Relaxed surfaces of SrRh (Cmcm)

Miller indices refer to the conventional cell with roughly a = 4.7 Å, b = 10.3 Å, c = 4.5 Å. A slab's termination, or an adsorbate's site, needn't be the most stable one. Unless it was free, the lattice is the bulk crystal's, which may come from another functional.

A (010) slab (6 Rh and 6 Sr atoms), relaxed in r2SCAN:
12
Lattice="4.5218 0 0 0 4.7237 0 0 0 28.7379" pbc="T T F"
Sr 1.13 0 7.69
Rh 3.391 2.362 8.813
Rh 1.13 2.362 9.621
Sr 3.391 0 10.709
Sr 1.13 2.362 12.865
Rh 3.391 0 13.963
Rh 1.13 0 14.775
Sr 3.391 2.362 15.873
Sr 1.13 0 18.029
Rh 3.391 2.362 19.117
Rh 1.13 2.362 19.925
Sr 3.391 0 21.048
